Relaxed structures from a DFT study of these cases:
- the reaction Y(HCOO)* + HCOOH(g) → Y(HCOO)2* + H* (on O) at a top Y atom (originally bonded to 5 O) on bare bixbyite Y2O3(111)
- a top Y atom (originally bonded to 5 O) carrying 1 HCOO (the surface has 1 H on its O atoms) on bare bixbyite Y2O3(111)
- a top Y atom (originally bonded to 5 O) carrying 2 HCOO (the surface has 2 H on its O atoms) on bare bixbyite Y2O3(111)

They can include metastable forms and reference structures, such as a clean host or a free molecule. Learned potentials proposed many of the starting structures, and made any amorphous part.

A slab (C2H4O76Y48), relaxed in r2SCAN+rVV10 with the first 40 atoms held:
130
Lattice="14.9658 0 0 -7.4829 12.9608 0 0 0 27.5" pbc="T T F"
O -0.028 6.558 6
O -1.793 9.699 6
O 1.81 9.658 6
O 3.585 6.307 6.317
O -3.818 6.697 6.316
O 0.222 12.912 6.317
O 9.199 3.11 6.449
O 7.665 6.412 6.45
O 10.955 0.029 6.457
O 5.573 3.434 6.451
O 2.027 3.454 6.459
O 9.457 9.473 6.458
Y -0.003 8.639 6.75
Y 7.278 2.026 6.811
Y 9.565 5.29 6.811
Y 5.596 5.64 6.811
Y -1.866 5.791 6.893
Y 3.394 8.45 6.894
Y -1.538 11.675 6.894
Y 11.103 2.109 7.04
Y 3.754 2.286 7.041
Y 1.62 5.534 7.039
Y 7.582 8.562 7.041
Y -3.504 8.785 7.039
Y 1.873 11.597 7.039
Y 0.318 2.337 7.259
Y -5.621 11.512 7.259
Y 5.294 12.068 7.259
O 1.976 0.774 7.368
O 13.301 1.325 7.368
O 7.161 10.857 7.368
O 5.379 0.816 7.641
O 11.563 4.25 7.64
O 5.496 7.889 7.642
O -0.355 4.382 7.806
O 3.86 10.463 7.805
O -3.515 11.071 7.805
O -1.696 7.598 8.076
O 1.743 7.694 8.076
O -0.058 10.624 8.076
O 7.541 2.292 8.981
O 5.675 5.272 8.989
O 9.212 5.4 8.978
O 11.002 1.91 9.205
O 3.636 2.487 9.222
O 7.821 8.578 9.215
O 0.276 2.101 9.444
O 2.002 5.121 9.354
O -4.051 8.658 9.359
O -5.804 11.651 9.437
O 2.04 12.131 9.35
O 5.505 12.154 9.444
Y 2.14 0.876 9.83
Y 5.598 1.338 9.845
Y 13.11 1.397 9.85
Y 10.997 4.174 9.803
Y 5.864 7.443 9.832
Y 7.172 10.662 9.831
Y 0.002 4.319 9.994
Y -3.75 10.797 10.013
Y 3.736 10.788 10.01
Y 7.474 4.339 10.058
Y 9.113 1.198 10.197
Y 3.951 4.48 10.229
Y 1.803 7.237 10.186
Y -2.149 7.764 10.191
Y 0.306 10.928 10.189
Y 9.371 7.294 10.254
O -0.311 6.51 10.591
O 1.975 9.447 10.598
O -1.694 9.948 10.589
O -2.013 3.506 10.673
O 5.443 9.461 10.685
O -3.44 12.943 10.679
O 11.343 6.157 10.814
O 3.919 6.759 10.773
O 7.197 0.056 10.869
O 5.758 3.227 11.1
O 9.273 3.372 11.069
O 7.451 6.37 11.052
O 1.666 1.024 11.95
O 13.083 0.97 12.016
O 7.535 10.979 11.957
O 0.338 4.238 12.221
O -3.968 10.537 12.236
O 3.596 11.14 12.228
O 9.556 0.898 12.328
O 3.329 4.394 12.407
O 9.608 7.827 12.435
O 0.3 10.689 12.619
O 1.61 7.344 12.65
O -1.966 7.857 12.67
Y -0.335 6.303 12.768
Y 2.17 9.529 12.792
Y -1.883 10.079 12.765
Y -1.527 3.113 12.911
Y 3.803 6.571 12.943
Y 11.216 6.357 12.984
Y 5.617 9.961 12.992
Y -3.958 12.818 12.991
Y 1.854 2.82 13.145
Y 9.019 9.921 13.148
Y 0.068 12.855 13.063
Y 11.492 0.057 13.225
O 5.7 5.645 13.221
Y 9.364 2.988 13.253
Y 5.268 3.471 13.274
Y 7.683 6.586 13.339
Y 7.47 12.935 13.277
O 9.475 5.128 13.477
O 7.225 2.183 13.62
O -2.033 5.138 13.574
O 3.983 8.625 13.582
O -1.916 12.141 13.552
O 3.775 1.936 13.71
O 7.261 8.7 13.71
O 0.008 2.062 14.029
O 11.48 2.358 13.983
O -5.694 11.912 14.024
O 5.666 11.901 14.041
H 7.141 2.291 14.582
H 11.498 2.613 14.913
O 1.768 12.63 14.857
O 9.237 1.826 15.482
O 6.071 3.868 15.459
O 7.399 5.687 15.509
C 9.325 0.607 15.721
C 6.693 4.807 16.038
H 9.493 0.297 16.768
H 6.598 4.837 17.14

A slab (C2H4O76Y48), relaxed in r2SCAN+rVV10 with the first 40 atoms held:
130
Lattice="14.9658 0 0 -7.4829 12.9608 0 0 0 27.5" pbc="T T F"
O -0.028 6.558 6
O -1.793 9.699 6
O 1.81 9.658 6
O 3.585 6.307 6.317
O -3.818 6.697 6.316
O 0.222 12.912 6.317
O 9.199 3.11 6.449
O 7.665 6.412 6.45
O 10.955 0.029 6.457
O 5.573 3.434 6.451
O 2.027 3.454 6.459
O 9.457 9.473 6.458
Y -0.003 8.639 6.75
Y 7.278 2.026 6.811
Y 9.565 5.29 6.811
Y 5.596 5.64 6.811
Y -1.866 5.791 6.893
Y 3.394 8.45 6.894
Y -1.538 11.675 6.894
Y 11.103 2.109 7.04
Y 3.754 2.286 7.041
Y 1.62 5.534 7.039
Y 7.582 8.562 7.041
Y -3.504 8.785 7.039
Y 1.873 11.597 7.039
Y 0.318 2.337 7.259
Y -5.621 11.512 7.259
Y 5.294 12.068 7.259
O 1.976 0.774 7.368
O 13.301 1.325 7.368
O 7.161 10.857 7.368
O 5.379 0.816 7.641
O 11.563 4.25 7.64
O 5.496 7.889 7.642
O -0.355 4.382 7.806
O 3.86 10.463 7.805
O -3.515 11.071 7.805
O -1.696 7.598 8.076
O 1.743 7.694 8.076
O -0.058 10.624 8.076
O 7.556 2.283 8.996
O 5.668 5.266 8.983
O 9.201 5.385 8.977
O 10.989 1.905 9.218
O 3.634 2.489 9.221
O 7.823 8.573 9.202
O -4.053 8.652 9.343
O 0.27 2.107 9.448
O 1.996 5.133 9.37
O -5.803 11.655 9.432
O 2.045 12.134 9.368
O 5.516 12.157 9.44
Y 2.137 0.881 9.827
Y 5.601 1.335 9.849
Y 10.987 4.157 9.806
Y 5.847 7.45 9.805
Y 7.176 10.665 9.82
Y 13.103 1.394 9.866
Y -0.004 4.327 10.001
Y 7.466 4.314 10.042
Y -3.748 10.8 10.005
Y 3.74 10.777 10.003
Y 3.944 4.481 10.234
Y 1.817 7.262 10.215
Y 9.38 7.297 10.205
Y -2.148 7.755 10.184
Y 0.308 10.908 10.195
Y 9.113 1.18 10.267
O -0.297 6.528 10.611
O 1.997 9.456 10.633
O -1.711 9.93 10.571
O -2.021 3.509 10.682
O 5.469 9.451 10.666
O -3.445 12.948 10.676
O 7.192 0.041 10.845
O 11.334 6.148 10.799
O 3.94 6.749 10.806
O 7.419 6.373 11.031
O 5.74 3.255 11.105
O 9.263 3.375 11.11
O 1.664 1.048 11.948
O 7.546 10.989 11.945
O 13.06 0.983 12.04
O 0.315 4.244 12.236
O -3.989 10.535 12.214
O 3.697 11.14 12.173
O 3.352 4.406 12.426
O 9.591 7.841 12.37
O 9.53 0.866 12.452
O 0.251 10.642 12.571
O 1.624 7.363 12.711
O -1.998 7.835 12.667
Y -0.332 6.314 12.785
Y -1.905 10.053 12.75
Y -1.561 3.11 12.929
Y 2.215 9.622 12.877
Y 11.198 6.362 12.962
Y 3.814 6.58 12.98
Y 5.642 9.976 12.971
Y -3.967 12.825 12.985
Y 1.845 2.836 13.149
Y 9.027 9.941 13.135
Y 0.012 12.798 13.072
Y 7.681 6.637 13.193
Y 11.49 0.005 13.274
Y 9.296 3.024 13.318
Y 5.272 3.454 13.299
Y 7.47 12.95 13.273
O 7.165 2.099 13.414
O 9.389 5.211 13.502
O 5.734 5.631 13.459
O -1.969 12.098 13.538
O -2.068 5.139 13.573
O 4.031 8.629 13.559
O 3.766 1.946 13.726
O 7.287 8.699 13.721
O -0.004 2.077 14.034
O -5.696 11.922 14.02
O 5.712 11.891 14.049
O 11.384 2.335 14.085
H 7.076 2.132 14.382
O 2.371 11.47 14.599
H 11.497 2.655 14.988
O 0.745 12.794 15.355
O 8.519 3.212 15.547
O 6.29 3.512 15.537
C 1.69 12.007 15.534
C 7.418 3.502 16.091
H 1.975 11.756 16.57
H 7.451 3.763 17.163

A slab (C2H4O76Y48), relaxed in r2SCAN+rVV10 with the first 40 atoms held:
130
Lattice="14.9658 0 0 -7.4829 12.9608 0 0 0 27.5" pbc="T T F"
O -0.028 6.558 6
O -1.793 9.699 6
O 1.81 9.658 6
O 3.585 6.307 6.317
O -3.818 6.697 6.316
O 0.222 12.912 6.317
O 9.199 3.11 6.449
O 7.665 6.412 6.45
O 10.955 0.029 6.457
O 5.573 3.434 6.451
O 2.027 3.454 6.459
O 9.457 9.473 6.458
Y -0.003 8.639 6.75
Y 7.278 2.026 6.811
Y 9.565 5.29 6.811
Y 5.596 5.64 6.811
Y -1.866 5.791 6.893
Y 3.394 8.45 6.894
Y -1.538 11.675 6.894
Y 11.103 2.109 7.04
Y 3.754 2.286 7.041
Y 1.62 5.534 7.039
Y 7.582 8.562 7.041
Y -3.504 8.785 7.039
Y 1.873 11.597 7.039
Y 0.318 2.337 7.259
Y -5.621 11.512 7.259
Y 5.294 12.068 7.259
O 1.976 0.774 7.368
O 13.301 1.325 7.368
O 7.161 10.857 7.368
O 5.379 0.816 7.641
O 11.563 4.25 7.64
O 5.496 7.889 7.642
O -0.355 4.382 7.806
O 3.86 10.463 7.805
O -3.515 11.071 7.805
O -1.696 7.598 8.076
O 1.743 7.694 8.076
O -0.058 10.624 8.076
O 7.553 2.29 8.985
O 5.676 5.286 8.979
O 9.221 5.413 8.986
O 10.992 1.921 9.215
O 3.618 2.477 9.217
O 7.826 8.567 9.219
O 0.269 2.1 9.446
O 1.997 5.125 9.352
O -4.048 8.651 9.357
O -5.81 11.647 9.435
O 2.05 12.148 9.363
O 5.51 12.155 9.446
Y 2.134 0.874 9.832
Y 11.009 4.166 9.799
Y 5.855 7.443 9.819
Y 7.169 10.659 9.83
Y 5.595 1.334 9.854
Y 13.105 1.397 9.863
Y 0.005 4.316 9.997
Y 7.447 4.312 10.027
Y -3.753 10.799 10.011
Y 3.734 10.792 10.012
Y 9.108 1.204 10.245
Y 3.946 4.467 10.24
Y 1.829 7.238 10.192
Y 9.386 7.299 10.243
Y -2.111 7.783 10.168
Y 0.312 10.932 10.198
O -0.288 6.513 10.596
O 1.992 9.443 10.605
O -1.703 9.956 10.567
O -2.016 3.509 10.684
O 5.444 9.455 10.676
O -3.449 12.937 10.688
O 7.191 0.039 10.843
O 11.38 6.177 10.805
O 3.944 6.743 10.799
O 5.718 3.261 11.035
O 9.266 3.418 11.108
O 7.445 6.358 11.068
O 1.644 1.008 11.951
O 13.067 0.971 12.03
O 7.526 10.953 11.962
H 9.496 4.704 12.101
O 0.319 4.225 12.228
O -3.994 10.502 12.226
O 3.618 11.125 12.226
O 9.559 0.888 12.373
O 3.329 4.378 12.405
O 9.616 7.799 12.462
O 0.278 10.667 12.577
O 1.633 7.338 12.663
O -1.917 7.86 12.651
Y -1.872 10.087 12.75
Y -0.283 6.285 12.767
Y 2.166 9.546 12.81
Y -1.57 3.11 12.938
Y -3.624 6.456 12.94
O 9.557 5.06 13.032
Y 3.813 6.534 12.972
Y 5.603 9.945 12.985
Y -3.979 12.795 12.997
Y 1.853 2.812 13.142
Y 9.007 9.906 13.149
Y -0.002 12.906 13.075
Y 11.478 0.042 13.245
O 7.152 2.091 13.31
Y 5.342 3.345 13.299
Y 7.645 6.544 13.26
Y 7.455 12.931 13.277
Y 9.131 2.825 13.447
O 5.712 5.609 13.37
O -2.02 5.165 13.606
O 3.985 8.607 13.584
O -1.961 12.096 13.571
O 3.756 1.902 13.702
O 7.246 8.623 13.701
O -0.013 2.06 14.027
O -5.718 11.884 14.032
O 5.668 11.877 14.046
O 11.428 2.331 14.053
O 1.826 12.296 14.762
H 11.511 2.53 14.992
O 7.935 4.546 14.962
O 9.14 1.453 15.468
O 5.947 3.706 15.581
C 9.311 0.235 15.667
C 7.046 4.222 15.824
H 2 12.861 16.706
H 7.294 4.431 16.881

A slab (C2H4O76Y48), relaxed in r2SCAN+rVV10 with the first 40 atoms held:
130
Lattice="14.9658 0 0 -7.4829 12.9608 0 0 0 27.5" pbc="T T F"
O -0.028 6.558 6
O -1.793 9.699 6
O 1.81 9.658 6
O 3.585 6.307 6.317
O -3.818 6.697 6.316
O 0.222 12.912 6.317
O 9.199 3.11 6.449
O 7.665 6.412 6.45
O 10.955 0.029 6.457
O 5.573 3.434 6.451
O 2.027 3.454 6.459
O 9.457 9.473 6.458
Y -0.003 8.639 6.75
Y 7.278 2.026 6.811
Y 9.565 5.29 6.811
Y 5.596 5.64 6.811
Y -1.866 5.791 6.893
Y 3.394 8.45 6.894
Y -1.538 11.675 6.894
Y 11.103 2.109 7.04
Y 3.754 2.286 7.041
Y 1.62 5.534 7.039
Y 7.582 8.562 7.041
Y -3.504 8.785 7.039
Y 1.873 11.597 7.039
Y 0.318 2.337 7.259
Y -5.621 11.512 7.259
Y 5.294 12.068 7.259
O 1.976 0.774 7.368
O 13.301 1.325 7.368
O 7.161 10.857 7.368
O 5.379 0.816 7.641
O 11.563 4.25 7.64
O 5.496 7.889 7.642
O -0.355 4.382 7.806
O 3.86 10.463 7.805
O -3.515 11.071 7.805
O -1.696 7.598 8.076
O 1.743 7.694 8.076
O -0.058 10.624 8.076
O 7.548 2.279 8.979
O 5.679 5.273 8.973
O 9.211 5.403 8.985
O 11.007 1.901 9.212
O 3.609 2.484 9.205
O 7.835 8.566 9.206
O 1.977 5.138 9.363
O -4.049 8.651 9.359
O -5.803 11.654 9.431
O 2.05 12.129 9.361
O 5.52 12.161 9.442
O 0.261 2.122 9.456
Y 2.132 0.88 9.823
Y 5.6 1.325 9.824
Y 10.976 4.154 9.814
Y 5.869 7.438 9.818
Y 7.178 10.661 9.819
Y 13.097 1.39 9.858
Y -0.011 4.336 10.003
Y -3.751 10.8 10.017
Y 3.74 10.773 9.999
Y 7.477 4.313 10.051
Y 3.937 4.479 10.195
Y 1.847 7.277 10.2
Y 9.361 7.289 10.229
Y -2.123 7.787 10.172
Y 0.312 10.942 10.225
Y 9.107 1.176 10.259
O -0.267 6.547 10.622
O 1.993 9.461 10.643
O -1.7 9.947 10.588
O 12.935 3.514 10.728
O 5.474 9.45 10.652
O -3.459 12.95 10.678
O 7.175 0.065 10.841
O 11.39 6.169 10.79
O 3.952 6.743 10.797
O 5.703 3.247 11.024
O 9.266 3.324 11.026
O 7.416 6.361 11.071
O 1.649 1.052 11.946
O 7.56 10.98 11.943
O 13.07 0.977 12.048
O -3.978 10.53 12.23
O 3.715 11.128 12.166
O 0.238 4.271 12.286
O 9.541 0.832 12.443
O 3.315 4.386 12.358
O 9.637 7.864 12.403
O 0.276 10.715 12.602
O 1.644 7.354 12.722
O -1.928 7.826 12.704
Y -0.238 6.37 12.772
Y -1.858 10.097 12.771
Y -1.57 3.012 12.927
Y 11.168 6.451 12.902
Y 2.226 9.648 12.884
Y 3.853 6.535 12.969
Y 5.652 9.944 12.959
Y -3.985 12.813 12.983
Y 7.421 0.046 13.122
Y 1.855 2.84 13.133
Y 5.342 3.348 13.187
O 9.515 5.17 13.156
Y 9.026 9.927 13.153
Y 9.239 2.998 13.276
Y 7.694 6.541 13.341
Y 3.987 12.933 13.294
Y 7.471 12.921 13.273
O 7.211 2.245 13.424
O 5.722 5.511 13.489
O 4.04 8.592 13.525
O -1.997 12.125 13.547
O 3.757 1.944 13.725
O 7.289 8.659 13.683
O -2.025 5.159 13.923
O -0.01 2.068 14.03
O -5.704 11.913 14.034
O 5.722 11.867 14.039
O 11.429 2.324 14.074
O 2.528 11.361 14.667
H -2.159 5.004 14.864
H 11.343 2.598 14.996
O 0.812 12.644 15.297
O 9.137 3.678 15.535
O 8.108 5.687 15.509
C 1.717 11.828 15.531
C 8.731 4.749 16.058
H 1.844 11.478 16.571
H 8.953 4.873 17.137

A slab (C2H4O76Y48), relaxed in r2SCAN+rVV10 with the first 40 atoms held:
130
Lattice="14.9658 0 0 -7.4829 12.9608 0 0 0 27.5" pbc="T T F"
O -0.028 6.558 6
O -1.793 9.699 6
O 1.81 9.658 6
O 3.585 6.307 6.317
O -3.818 6.697 6.316
O 0.222 12.912 6.317
O 9.199 3.11 6.449
O 7.665 6.412 6.45
O 10.955 0.029 6.457
O 5.573 3.434 6.451
O 2.027 3.454 6.459
O 9.457 9.473 6.458
Y -0.003 8.639 6.75
Y 7.278 2.026 6.811
Y 9.565 5.29 6.811
Y 5.596 5.64 6.811
Y -1.866 5.791 6.893
Y 3.394 8.45 6.894
Y -1.538 11.675 6.894
Y 11.103 2.109 7.04
Y 3.754 2.286 7.041
Y 1.62 5.534 7.039
Y 7.582 8.562 7.041
Y -3.504 8.785 7.039
Y 1.873 11.597 7.039
Y 0.318 2.337 7.259
Y -5.621 11.512 7.259
Y 5.294 12.068 7.259
O 1.976 0.774 7.368
O 13.301 1.325 7.368
O 7.161 10.857 7.368
O 5.379 0.816 7.641
O 11.563 4.25 7.64
O 5.496 7.889 7.642
O -0.355 4.382 7.806
O 3.86 10.463 7.805
O -3.515 11.071 7.805
O -1.696 7.598 8.076
O 1.743 7.694 8.076
O -0.058 10.624 8.076
O 7.561 2.291 8.982
O 5.681 5.277 8.97
O 9.211 5.404 8.992
O 10.985 1.935 9.223
O 3.627 2.477 9.208
O 7.817 8.564 9.221
O 2.016 5.118 9.336
O 0.27 2.093 9.441
O -4.054 8.645 9.359
O -5.81 11.659 9.429
O 2.034 12.124 9.364
O 5.509 12.15 9.457
Y 2.135 0.87 9.819
Y 5.595 1.315 9.83
Y 5.845 7.46 9.797
Y 13.101 1.399 9.853
Y 11.015 4.216 9.854
Y 7.197 10.658 9.878
Y 0.013 4.307 9.983
Y 7.47 4.32 10.015
Y -3.736 10.796 10.002
Y 3.73 10.79 10.019
Y 9.106 1.168 10.189
Y 3.951 4.466 10.201
Y 1.841 7.223 10.185
Y -2.116 7.762 10.191
Y 0.263 10.9 10.233
Y 9.398 7.285 10.252
O -0.253 6.49 10.556
O 1.975 9.43 10.616
O -1.728 9.952 10.625
O -2.003 3.508 10.676
O 5.442 9.458 10.691
O -3.447 12.959 10.67
O 7.18 0.034 10.847
O 3.967 6.724 10.816
O 11.346 6.211 10.894
O 5.735 3.242 11.031
O 7.361 6.349 11.073
O 9.261 3.462 11.158
O 1.656 1.017 11.949
O 13.067 0.97 12.021
O 7.568 10.916 12.013
O 0.336 4.208 12.214
O -4.055 10.565 12.155
O 9.562 0.841 12.308
O 3.602 11.115 12.254
O 3.37 4.356 12.371
O 9.477 7.669 12.435
O -1.8 7.842 12.524
Y -0.277 6.267 12.733
O 1.679 7.279 12.668
O 0.268 10.649 12.678
Y 2.162 9.499 12.8
Y -1.566 3.132 12.923
Y -2.013 10.046 12.888
Y 3.833 6.502 12.982
Y 5.63 9.971 12.989
Y -3.999 12.808 12.97
Y 1.848 2.811 13.139
Y -0.036 12.878 13.09
Y 11.501 0.05 13.233
Y 5.34 3.313 13.19
Y 7.569 6.681 13.21
Y -3.571 6.766 13.177
Y 9.201 2.774 13.251
Y 9.161 9.859 13.309
Y 7.478 12.908 13.274
O 7.193 2.131 13.441
O -2.065 5.202 13.54
O 5.737 5.491 13.599
O 4.022 8.573 13.555
O -1.994 12.127 13.554
O 3.772 1.925 13.729
O 7.245 8.67 13.776
O -0.01 2.063 14.015
O 11.429 2.349 13.98
O 9.157 5.041 14.141
O -5.696 11.912 14.058
O 5.667 11.896 14.056
O -3.676 8.915 14.316
H 11.413 2.536 14.925
O 1.644 12.834 14.921
C 9.717 5.318 15.283
H -3.626 8.833 15.272
O 10.528 6.229 15.424
O 9.25 2.006 15.605
C 9.189 0.779 15.815
H 9.43 4.68 16.133
H 9.201 0.437 16.865

A slab (C2H4O76Y48), relaxed in r2SCAN+rVV10 with the first 40 atoms held:
130
Lattice="14.9658 0 0 -7.4829 12.9608 0 0 0 27.5" pbc="T T F"
O -0.028 6.558 6
O -1.793 9.699 6
O 1.81 9.658 6
O 3.585 6.307 6.317
O -3.818 6.697 6.316
O 0.222 12.912 6.317
O 9.199 3.11 6.449
O 7.665 6.412 6.45
O 10.955 0.029 6.457
O 5.573 3.434 6.451
O 2.027 3.454 6.459
O 9.457 9.473 6.458
Y -0.003 8.639 6.75
Y 7.278 2.026 6.811
Y 9.565 5.29 6.811
Y 5.596 5.64 6.811
Y -1.866 5.791 6.893
Y 3.394 8.45 6.894
Y -1.538 11.675 6.894
Y 11.103 2.109 7.04
Y 3.754 2.286 7.041
Y 1.62 5.534 7.039
Y 7.582 8.562 7.041
Y -3.504 8.785 7.039
Y 1.873 11.597 7.039
Y 0.318 2.337 7.259
Y -5.621 11.512 7.259
Y 5.294 12.068 7.259
O 1.976 0.774 7.368
O 13.301 1.325 7.368
O 7.161 10.857 7.368
O 5.379 0.816 7.641
O 11.563 4.25 7.64
O 5.496 7.889 7.642
O -0.355 4.382 7.806
O 3.86 10.463 7.805
O -3.515 11.071 7.805
O -1.696 7.598 8.076
O 1.743 7.694 8.076
O -0.058 10.624 8.076
O 7.56 2.291 8.982
O 5.682 5.278 8.97
O 9.212 5.404 8.992
O 10.985 1.934 9.223
O 3.628 2.477 9.207
O 7.817 8.564 9.221
O 2.016 5.118 9.336
O 0.27 2.093 9.441
O -4.053 8.645 9.359
O -5.809 11.659 9.429
O 2.034 12.124 9.364
O 5.509 12.15 9.457
Y 2.135 0.87 9.819
Y 5.595 1.316 9.829
Y 5.845 7.46 9.797
Y 13.101 1.399 9.852
Y 11.015 4.216 9.854
Y 7.198 10.658 9.878
Y 0.013 4.306 9.984
Y 7.47 4.321 10.015
Y -3.736 10.796 10.002
Y 3.731 10.79 10.018
Y 9.106 1.168 10.189
Y 3.951 4.466 10.201
Y 1.84 7.223 10.185
Y -2.116 7.762 10.192
Y 0.264 10.9 10.233
Y 9.398 7.285 10.252
O -0.254 6.49 10.556
O 1.974 9.43 10.616
O -1.727 9.952 10.625
O -2.002 3.508 10.676
O 5.442 9.458 10.69
O -3.447 12.959 10.67
O 7.18 0.035 10.847
O 3.967 6.724 10.816
O 11.346 6.211 10.894
O 5.734 3.243 11.031
O 7.362 6.349 11.073
O 9.262 3.462 11.158
O 1.656 1.017 11.949
O 13.069 0.97 12.02
O 7.569 10.916 12.013
O 0.336 4.207 12.214
O -4.055 10.565 12.155
O 9.563 0.841 12.308
O 3.603 11.114 12.254
O 3.37 4.356 12.371
O 9.477 7.668 12.436
O -1.8 7.842 12.524
Y -0.278 6.266 12.734
O 1.678 7.279 12.668
O 0.269 10.65 12.678
Y 2.163 9.499 12.799
Y -1.565 3.132 12.923
Y -2.011 10.046 12.888
Y 3.834 6.501 12.982
Y 5.631 9.971 12.99
Y -3.998 12.808 12.97
Y 1.848 2.811 13.139
Y -0.037 12.879 13.092
Y 11.503 0.05 13.23
Y 5.34 3.314 13.19
Y 7.569 6.681 13.21
Y -3.572 6.765 13.177
Y 9.201 2.773 13.252
Y 9.163 9.859 13.31
Y 7.48 12.908 13.273
O 7.191 2.133 13.44
O -2.064 5.201 13.54
O 5.736 5.492 13.599
O 4.022 8.572 13.554
O -1.994 12.126 13.555
O 3.772 1.924 13.729
O 7.246 8.67 13.776
O -0.009 2.062 14.015
O 11.428 2.345 13.98
O 9.158 5.042 14.139
O -5.696 11.912 14.059
O 5.668 11.897 14.055
O -3.677 8.915 14.315
H 11.412 2.535 14.925
O 1.636 12.847 14.921
C 9.716 5.32 15.282
H -3.626 8.833 15.272
O 10.53 6.229 15.423
O 9.252 2.018 15.608
C 9.207 0.79 15.816
H 9.425 4.685 16.133
H 9.265 0.444 16.863

A slab (C2H4O76Y48), relaxed in r2SCAN+rVV10 with the first 40 atoms held:
130
Lattice="14.9658 0 0 -7.4829 12.9608 0 0 0 27.5" pbc="T T F"
O -0.028 6.558 6
O -1.793 9.699 6
O 1.81 9.658 6
O 3.585 6.307 6.317
O -3.818 6.697 6.316
O 0.222 12.912 6.317
O 9.199 3.11 6.449
O 7.665 6.412 6.45
O 10.955 0.029 6.457
O 5.573 3.434 6.451
O 2.027 3.454 6.459
O 9.457 9.473 6.458
Y -0.003 8.639 6.75
Y 7.278 2.026 6.811
Y 9.565 5.29 6.811
Y 5.596 5.64 6.811
Y -1.866 5.791 6.893
Y 3.394 8.45 6.894
Y -1.538 11.675 6.894
Y 11.103 2.109 7.04
Y 3.754 2.286 7.041
Y 1.62 5.534 7.039
Y 7.582 8.562 7.041
Y -3.504 8.785 7.039
Y 1.873 11.597 7.039
Y 0.318 2.337 7.259
Y -5.621 11.512 7.259
Y 5.294 12.068 7.259
O 1.976 0.774 7.368
O 13.301 1.325 7.368
O 7.161 10.857 7.368
O 5.379 0.816 7.641
O 11.563 4.25 7.64
O 5.496 7.889 7.642
O -0.355 4.382 7.806
O 3.86 10.463 7.805
O -3.515 11.071 7.805
O -1.696 7.598 8.076
O 1.743 7.694 8.076
O -0.058 10.624 8.076
O 7.574 2.273 8.992
O 5.666 5.267 8.969
O 9.208 5.392 8.986
O 10.981 1.938 9.235
O 3.637 2.479 9.215
O 7.816 8.559 9.214
O 2.016 5.13 9.349
O 0.268 2.094 9.448
O -4.065 8.638 9.35
O -5.812 11.665 9.426
O 2.033 12.133 9.377
O 5.515 12.149 9.454
Y 2.137 0.873 9.823
Y 5.602 1.307 9.842
Y 11.017 4.214 9.848
Y 5.837 7.457 9.79
Y 13.094 1.39 9.881
Y 7.198 10.658 9.869
Y 0.017 4.314 9.983
Y 7.46 4.319 9.994
Y -3.749 10.791 9.996
Y 3.729 10.766 9.998
Y 9.112 1.163 10.225
Y 3.942 4.472 10.215
Y 1.835 7.262 10.207
Y 9.391 7.281 10.241
Y -2.127 7.755 10.187
Y 0.252 10.889 10.239
O -0.251 6.498 10.569
O 1.979 9.455 10.65
O -1.756 9.936 10.593
O -1.999 3.514 10.677
O 5.461 9.444 10.674
O -3.44 12.956 10.672
O 3.956 6.732 10.826
O 7.205 0.045 10.897
O 11.333 6.202 10.889
O 5.75 3.235 11.054
O 7.351 6.342 11.05
O 9.241 3.481 11.17
O 1.663 1.021 11.955
O 7.575 10.926 12.004
O 13.023 0.996 12.064
O 0.333 4.208 12.226
O -4.061 10.578 12.152
O 3.685 11.111 12.174
O 9.559 0.909 12.399
O 3.369 4.362 12.386
O 9.463 7.679 12.417
O -1.827 7.827 12.524
O 0.178 10.603 12.564
Y -0.283 6.281 12.743
O 1.653 7.33 12.715
Y -1.534 3.124 12.917
Y 2.168 9.639 12.89
Y -2.025 10.034 12.863
Y 3.794 6.538 12.993
Y 5.649 9.966 12.966
Y -3.982 12.806 12.979
Y 1.859 2.81 13.147
Y 0.027 12.797 13.134
Y 9.134 2.847 13.243
Y 5.339 3.322 13.206
Y -3.596 6.748 13.169
Y 7.531 6.703 13.179
Y 9.164 9.864 13.31
Y 3.958 12.89 13.286
Y 7.473 12.907 13.276
O -2.092 5.172 13.535
O 7.213 2.122 13.557
O 5.715 5.507 13.602
O 4.02 8.606 13.553
O -1.97 12.113 13.578
O 3.782 1.927 13.738
O 7.252 8.683 13.783
O 0.004 2.063 14.03
O 9.132 5.147 14.102
O -5.693 11.921 14.058
O 5.683 11.871 14.066
O 11.497 2.307 14.2
O -3.706 8.9 14.309
O 2.012 11.85 14.364
C 9.555 5.51 15.283
H -3.649 8.821 15.266
H 1.987 11.706 15.315
C 11.088 2.592 15.392
O 10.529 6.238 15.441
O 9.894 2.773 15.643
H 8.98 5.143 16.144
H 11.853 2.667 16.18
